Relaxed structures: P63/mmc WSe2(0001) on F-43m BN(110)

8 cells of WSe2(0001) on 8 of BN(110), with [1-540] along [3-3-2]; the film is strained by +1.6% and −3.8% in the plane and +0.9% along its normal. The learned potential PET-MAD placed the film on the substrate, for up to three pairs of terminations. DFT then relaxed up to 6 Å on each side of the interface, with the rest of the substrate held and the rest of the film rigid, and the same atoms of each slab alone.

The strained slab of P63/mmc WSe2(0001) alone (64 Se and 32 W atoms), relaxed in r2SCAN+rVV10:
96
Lattice="-7.6592 -3.6106 0 5.1061 -7.2211 0 0 0 38.4" pbc="T T F"
Se -2.013 -8.558 7.556
Se 3.413 -7.205 7.556
Se 0.221 -6.302 7.556
Se -2.97 -5.399 7.556
Se -6.161 -4.497 7.556
Se 2.455 -4.045 7.556
Se -0.736 -3.143 7.556
Se -3.927 -2.24 7.556
W -0.641 -9.898 9.233
W -3.832 -8.996 9.234
W 1.593 -7.642 9.234
W -1.598 -6.739 9.234
W -4.79 -5.836 9.234
W 0.636 -4.482 9.234
W -2.556 -3.58 9.233
W -0.322 -1.323 9.234
Se -2.012 -8.558 10.913
Se 3.413 -7.204 10.913
Se 0.221 -6.301 10.913
Se -2.97 -5.399 10.912
Se -6.161 -4.496 10.912
Se 2.455 -4.045 10.913
Se -0.736 -3.142 10.913
Se -3.927 -2.24 10.913
Se -0.677 -9.877 14.224
Se 1.556 -7.62 14.224
Se -1.635 -6.718 14.224
Se -4.826 -5.815 14.224
Se 3.79 -5.364 14.224
Se 0.599 -4.461 14.224
Se -2.592 -3.558 14.224
Se -0.358 -1.302 14.224
W -2.048 -8.537 15.903
W 3.377 -7.184 15.903
W 0.186 -6.281 15.903
W -3.006 -5.378 15.903
W -6.197 -4.476 15.903
W 2.42 -4.024 15.903
W -0.771 -3.122 15.903
W -3.963 -2.219 15.903
Se -0.677 -9.877 17.582
Se 1.557 -7.62 17.582
Se -1.634 -6.718 17.582
Se -4.826 -5.815 17.582
Se 3.791 -5.364 17.582
Se 0.599 -4.461 17.582
Se -2.592 -3.558 17.582
Se -0.358 -1.302 17.582
Se -2.046 -8.536 20.832
Se 3.38 -7.182 20.832
Se 0.188 -6.28 20.832
Se -3.003 -5.377 20.832
Se -6.194 -4.474 20.832
Se 2.422 -4.023 20.832
Se -0.769 -3.12 20.832
Se -3.96 -2.218 20.832
W -0.675 -9.876 22.51
W 1.558 -7.619 22.51
W -1.633 -6.716 22.51
W -4.824 -5.814 22.51
W 3.792 -5.362 22.51
W 0.601 -4.46 22.51
W -2.59 -3.557 22.51
W -0.356 -1.301 22.51
Se -2.046 -8.535 24.188
Se 3.379 -7.181 24.188
Se 0.188 -6.278 24.188
Se -3.003 -5.376 24.188
Se -6.195 -4.473 24.188
Se 2.422 -4.022 24.188
Se -0.77 -3.119 24.188
Se -3.961 -2.216 24.188
Se -0.685 -9.864 27.511
Se 1.549 -7.607 27.511
Se -1.642 -6.705 27.511
Se -4.833 -5.802 27.511
Se 3.783 -5.351 27.511
Se 0.592 -4.448 27.511
Se -2.599 -3.545 27.511
Se -0.366 -1.289 27.511
W -2.054 -8.525 29.185
W 3.371 -7.171 29.185
W 0.18 -6.269 29.185
W -3.011 -5.366 29.185
W -6.203 -4.463 29.185
W 2.414 -4.012 29.185
W -0.778 -3.109 29.185
W -3.969 -2.207 29.185
Se -0.679 -9.866 30.863
Se -3.871 -8.963 30.863
Se 1.554 -7.609 30.863
Se -1.637 -6.706 30.863
Se -4.828 -5.804 30.863
Se 0.597 -4.45 30.863
Se -2.594 -3.547 30.863
Se -0.36 -1.291 30.863
